Relaxed structures: Cmcm NaAlF4(010) on I23 Bi12GeO20(110)

4 cells of NaAlF4(010) on 1 of Bi12GeO20(110), with [201] along [1-1-1]; the film is strained by −0.9% and −3.0% in the plane and +1.5% along its normal. The learned potential PET-MAD placed the film on the substrate, for up to three pairs of terminations. DFT then relaxed up to 6 Å on each side of the interface, with the rest of the substrate held and the rest of the film rigid, and the same atoms of each slab alone.

The interface (24 Al, 36 Bi, 96 F, 3 Ge, 24 Na and 60 O atoms), relaxed in r2SCAN+rVV10:
243
Lattice="8.7578 0 0 -2.9193 8.257 0 0 0 57.6" pbc="T T F"
Bi 3.986 3.894 7.214
O 4.579 6.088 7.517
O 2.211 4.739 7.818
O -1.004 3.807 7.91
O 2.108 8.01 8.051
Bi 2.961 0.207 8.408
Bi 6.62 5.677 8.353
O 3.488 2.208 8.564
O 5.245 4.147 8.998
Bi 2.96 6.446 9.04
O 0.713 0.889 9.172
Bi 0.623 3.514 9.155
Bi 6.081 2.1 9.515
O 0.503 5.673 9.683
O 6.378 6.574 10.439
O 3.364 0.032 10.511
Ge 0.044 0.052 10.54
O 7.042 0.07 10.575
O 7.624 3.202 10.608
O 5.091 2.379 11.385
Bi 0.081 6.318 11.605
Bi 2.974 1.863 11.691
Bi 4.885 4.929 11.926
O 0.633 0.744 12.049
O 2.174 6.314 12.212
O 0.747 4.045 12.437
Bi -0.931 2.827 12.735
Bi 3.039 8.068 12.95
O 6.607 4.652 13.093
O 3.513 0.578 13.266
O 3.687 3.736 13.319
O 4.696 6.641 13.357
Bi -2.164 7.536 14.095
Bi 1.988 4.601 14.172
O 8.131 0.593 14.947
O 1.776 2.512 14.909
O 2.293 7.633 15
O -0.735 3.651 15.174
Bi 3.675 1.426 15.316
Bi 5.895 4.193 15.531
O 6.432 6.185 15.854
O 2.293 0.031 16.028
Bi 0.119 2.151 16.349
O 3.51 4.964 16.262
Bi 3.675 7.552 16.564
Bi 0.119 6.295 16.676
O 6.432 1.494 16.855
O 3.51 2.458 17.709
O 1.147 4.128 17.709
Ge 2.919 4.128 17.709
O 6.348 4.128 17.709
O 1.776 7.361 17.709
O -0.735 6.563 18.563
Bi 5.895 2.211 18.742
Bi 5.895 5.982 18.853
Bi 1.988 0.829 19.068
O 3.51 4.964 19.155
O -0.735 2.172 19.39
O 3.687 8.126 19.563
Bi 1.988 6.955 19.886
Bi 0.119 3.94 20.101
O 3.687 0.524 20.244
O 6.432 4.706 20.417
O 1.776 2.512 20.508
O -2.151 7.864 20.47
Bi 3.675 3.408 21.245
Bi 7.827 0.472 21.323
O 2.293 4.722 22.098
O 4.696 6.641 22.06
O -0.627 3.505 22.151
O 2.184 7.78 22.324
Bi 6.594 5.554 22.467
Bi 2.976 0.064 22.682
O 3.574 2.046 22.983
O 5.223 4.168 23.215
O 0.493 0.854 23.357
Bi 3.018 6.251 23.484
Bi 0.752 3.442 23.736
Bi 5.963 2.197 23.783
O 0.536 5.602 24.042
O -2.285 6.677 24.836
O 0.474 8.242 24.811
Ge 0.029 0.072 24.865
O -1.107 3.215 24.921
O 4.065 8.223 24.929
O 5.206 2.27 25.701
Bi -0.054 6.44 25.909
O 0.587 0.988 26.232
Bi 3.085 1.822 26.163
Bi 5.122 5.002 26.353
O 2.128 6.377 26.409
O 0.896 4.019 26.87
Bi -0.784 2.837 27.034
Bi 3.078 8.196 26.97
O 3.825 0.427 27.505
O 3.754 3.682 27.463
O 6.81 4.653 27.46
O 4.263 6.441 27.805
Bi 2.376 5.035 28.207
Na 6.722 4.952 29.737
Na 3.736 0.878 29.754
Na 4.222 7.349 30.055
F 1.486 1.074 30.199
F 5.975 1.099 30.225
F 7.733 2.879 30.17
F 4.415 5.176 30.228
F 1.967 7.014 30.213
F 0.194 5.227 30.332
F 3.238 2.985 30.392
F -2.392 7.001 30.371
Na 1.012 3.084 31.01
Al 6.843 2.029 31.429
F 5.608 3.349 31.485
Al 3.966 4.112 31.522
Al 1.052 6.223 31.499
F -0.161 7.56 31.51
Al -1.856 8.221 31.474
F 8.131 0.724 31.552
F 2.312 4.907 31.683
F 1.633 1.22 32.719
F -0.945 3.012 32.703
F 6.011 1.196 32.809
F 0.158 5.342 32.831
F 4.598 5.298 32.753
F 1.947 7.151 32.771
F 3.461 3.031 32.875
F -2.36 7.186 32.874
F 3.856 0.882 34.009
F 1.147 3.25 33.98
F 6.775 5.006 34.01
F 4.07 7.373 34
Al 5.431 0.013 34.066
Al 2.518 2.068 34.078
Al -0.421 4.145 34.066
Al 5.438 6.206 34.068
F 6.134 1.009 35.346
F 1.799 1.07 35.346
F 3.215 3.074 35.346
F 7.637 3.135 35.346
F 0.296 5.138 35.346
F 4.718 5.199 35.346
F 6.134 7.202 35.346
F 1.799 7.263 35.346
Na 8.346 1.04 35.743
Na 5.427 3.104 35.743
Na 2.507 5.169 35.743
Na -0.412 7.233 35.743
Na 5.426 0.008 37.318
Na 2.507 2.072 37.318
Na -0.413 4.136 37.318
Na 5.426 6.201 37.318
F 7.637 0.039 37.715
F 0.297 2.041 37.717
F 4.718 2.103 37.715
F 6.135 4.105 37.717
F 1.799 4.167 37.715
F -1.121 6.231 37.715
F 3.216 6.17 37.717
F 0.297 8.234 37.717
F 1.045 0.007 39.041
Al 8.344 1.04 38.991
F 6.884 2.072 39.041
Al 5.425 3.104 38.991
F 3.965 4.136 39.041
Al 2.505 5.168 38.991
F 1.045 6.2 39.041
Al -0.414 7.233 38.991
F 3.235 0.008 40.28
F 7.614 0.007 40.279
F 0.315 2.072 40.28
F 4.695 2.071 40.279
F 1.776 4.136 40.279
F 6.154 4.136 40.28
F -1.144 6.2 40.279
F 3.235 6.2 40.28
F 5.424 0.007 41.517
F 2.505 2.072 41.517
F -0.415 4.136 41.517
F 5.424 6.2 41.517
Al 3.965 1.04 41.567
Al 1.046 3.105 41.567
Al 6.884 5.169 41.567
Al 3.965 7.233 41.567
F 3.258 0.038 42.843
F 4.675 2.042 42.842
F 0.339 2.103 42.843
F 1.756 4.106 42.842
F 6.177 4.167 42.843
F -1.164 6.17 42.842
F 3.258 6.231 42.843
F 4.675 8.234 42.842
Na 1.048 0.008 43.24
Na 6.886 2.072 43.24
Na 3.967 4.137 43.24
Na 1.048 6.201 43.24
Na 3.966 1.04 44.814
Na 1.047 3.104 44.814
Na 6.885 5.168 44.814
Na 3.966 7.233 44.814
F 1.756 1.009 45.213
F 6.178 1.071 45.212
F 3.258 3.135 45.212
F 7.595 3.073 45.213
F 4.676 5.138 45.213
F 0.339 5.199 45.212
F 1.756 7.202 45.213
F 6.178 7.263 45.212
Al 1.046 0.006 46.485
F 8.345 1.039 46.538
Al 6.885 2.07 46.485
F 5.426 3.103 46.538
Al 3.966 4.135 46.485
F 2.507 5.168 46.538
Al 1.047 6.199 46.485
F -0.413 7.232 46.538
F 1.771 1.031 47.788
F 6.149 1.03 47.768
F 3.23 3.094 47.768
F 7.61 3.095 47.788
F 0.31 5.158 47.768
F 4.691 5.16 47.788
F 1.771 7.224 47.788
F 6.149 7.222 47.768
F 3.963 1.034 49.012
F 1.044 3.098 49.012
F 6.883 5.162 49.012
F 3.963 7.227 49.012
Al 5.428 0.009 49.093
Al 2.509 2.073 49.093
Al -0.411 4.137 49.093
Al 5.428 6.201 49.093
F 6.154 1.035 50.311
F 1.796 1.065 50.334
F 3.234 3.099 50.311
F 7.635 3.129 50.334
F 0.315 5.163 50.311
F 4.715 5.193 50.334
F 6.154 7.227 50.311
F 1.796 7.257 50.334
Na 8.352 1.05 50.382
Na 5.433 3.114 50.382
Na 2.514 5.178 50.382
Na -0.406 7.242 50.382

The strained slab of Cmcm NaAlF4(010) alone (24 Al, 96 F and 24 Na atoms), relaxed in r2SCAN+rVV10:
144
Lattice="8.7578 0 0 -2.9193 8.257 0 0 0 33.6" pbc="T T F"
Na 3.841 0.872 6.696
Na 1.164 3.28 6.702
Na 6.759 5 6.697
Na 4.083 7.407 6.701
F 1.591 1.137 6.787
F 6.004 1.186 6.787
F -0.998 2.964 6.785
F 3.419 3.016 6.784
F 0.163 5.315 6.787
F 4.51 5.263 6.787
F -2.419 7.144 6.786
F 1.921 7.093 6.785
Al 1.045 0.01 8.011
Al 6.883 2.075 8.011
Al 3.964 4.139 8.011
Al 1.044 6.203 8.011
F 8.136 0.749 8.084
F 5.63 3.398 8.089
F 2.296 4.877 8.085
F -0.208 7.529 8.089
F 1.596 1.151 9.32
F 5.994 1.171 9.319
F -0.98 2.977 9.317
F 3.408 2.995 9.317
F 0.152 5.3 9.319
F 4.515 5.279 9.321
F -2.429 7.123 9.316
F 1.937 7.105 9.318
F 3.855 0.888 10.524
F 1.151 3.258 10.527
F 6.776 5.018 10.525
F 4.071 7.386 10.525
Al 5.424 0.01 10.592
Al 2.504 2.074 10.592
Al -0.415 4.138 10.593
Al 5.424 6.202 10.592
F 6.132 1.012 11.868
F 1.796 1.073 11.869
F 3.212 3.076 11.868
F 7.634 3.138 11.869
F 0.293 5.141 11.868
F 4.715 5.202 11.869
F 6.132 7.205 11.868
F 1.796 7.266 11.869
Na 8.343 1.043 12.266
Na 5.424 3.107 12.266
Na 2.505 5.172 12.266
Na -0.415 7.236 12.266
Na 5.423 0.011 13.841
Na 2.504 2.075 13.841
Na -0.415 4.139 13.841
Na 5.423 6.204 13.841
F 7.634 0.042 14.238
F 0.294 2.044 14.24
F 4.715 2.106 14.238
F 6.133 4.108 14.24
F 1.796 4.17 14.238
F -1.123 6.234 14.238
F 3.213 6.173 14.24
F 0.294 8.237 14.24
Al 8.341 1.043 15.514
Al 5.422 3.107 15.514
Al 2.503 5.171 15.514
Al -0.417 7.236 15.514
F 1.043 0.01 15.563
F 6.881 2.075 15.563
F 3.962 4.139 15.563
F 1.043 6.203 15.563
F 3.232 0.011 16.803
F 7.612 0.01 16.801
F 0.313 2.075 16.803
F 4.692 2.074 16.801
F 1.773 4.139 16.801
F 6.151 4.139 16.803
F -1.146 6.203 16.801
F 3.232 6.203 16.803
F 5.421 0.01 18.039
F 2.502 2.075 18.039
F -0.417 4.139 18.039
F 5.421 6.203 18.039
Al 3.962 1.043 18.09
Al 1.043 3.108 18.09
Al 6.882 5.172 18.09
Al 3.962 7.236 18.09
F 3.256 0.041 19.365
F 4.672 2.044 19.365
F 0.336 2.105 19.365
F 1.753 4.109 19.365
F 6.175 4.17 19.365
F -1.166 6.173 19.365
F 3.256 6.234 19.365
F 4.672 8.237 19.365
Na 1.045 0.011 19.762
Na 6.884 2.075 19.762
Na 3.964 4.139 19.762
Na 1.045 6.204 19.762
Na 3.963 1.043 21.337
Na 1.044 3.107 21.337
Na 6.883 5.171 21.337
Na 3.963 7.236 21.337
F 1.754 1.012 21.736
F 6.175 1.074 21.734
F 3.256 3.138 21.734
F 7.592 3.076 21.736
F 4.673 5.14 21.736
F 0.336 5.202 21.734
F 1.754 7.205 21.736
F 6.175 7.266 21.734
Al 1.044 0.009 23.008
Al 6.882 2.073 23.008
Al 3.963 4.137 23.008
Al 1.044 6.202 23.008
F 8.342 1.042 23.061
F 5.423 3.106 23.061
F 2.504 5.171 23.061
F -0.415 7.235 23.061
F 1.769 1.034 24.31
F 6.146 1.032 24.291
F 3.227 3.097 24.291
F 7.607 3.098 24.31
F 0.308 5.161 24.291
F 4.688 5.163 24.31
F 1.769 7.227 24.31
F 6.146 7.225 24.291
F 3.961 1.037 25.534
F 1.041 3.101 25.534
F 6.88 5.165 25.534
F 3.961 7.229 25.534
Al 5.425 0.011 25.616
Al 2.506 2.076 25.616
Al -0.413 4.14 25.616
Al 5.425 6.204 25.616
F 6.151 1.038 26.834
F 3.232 3.102 26.834
F 0.312 5.166 26.834
F 6.151 7.23 26.834
F 1.794 1.067 26.857
Na 8.35 1.052 26.904
Na 5.43 3.117 26.904
F 7.632 3.132 26.857
Na 2.511 5.181 26.904
F 4.713 5.196 26.857
Na -0.408 7.245 26.904
F 1.794 7.26 26.857
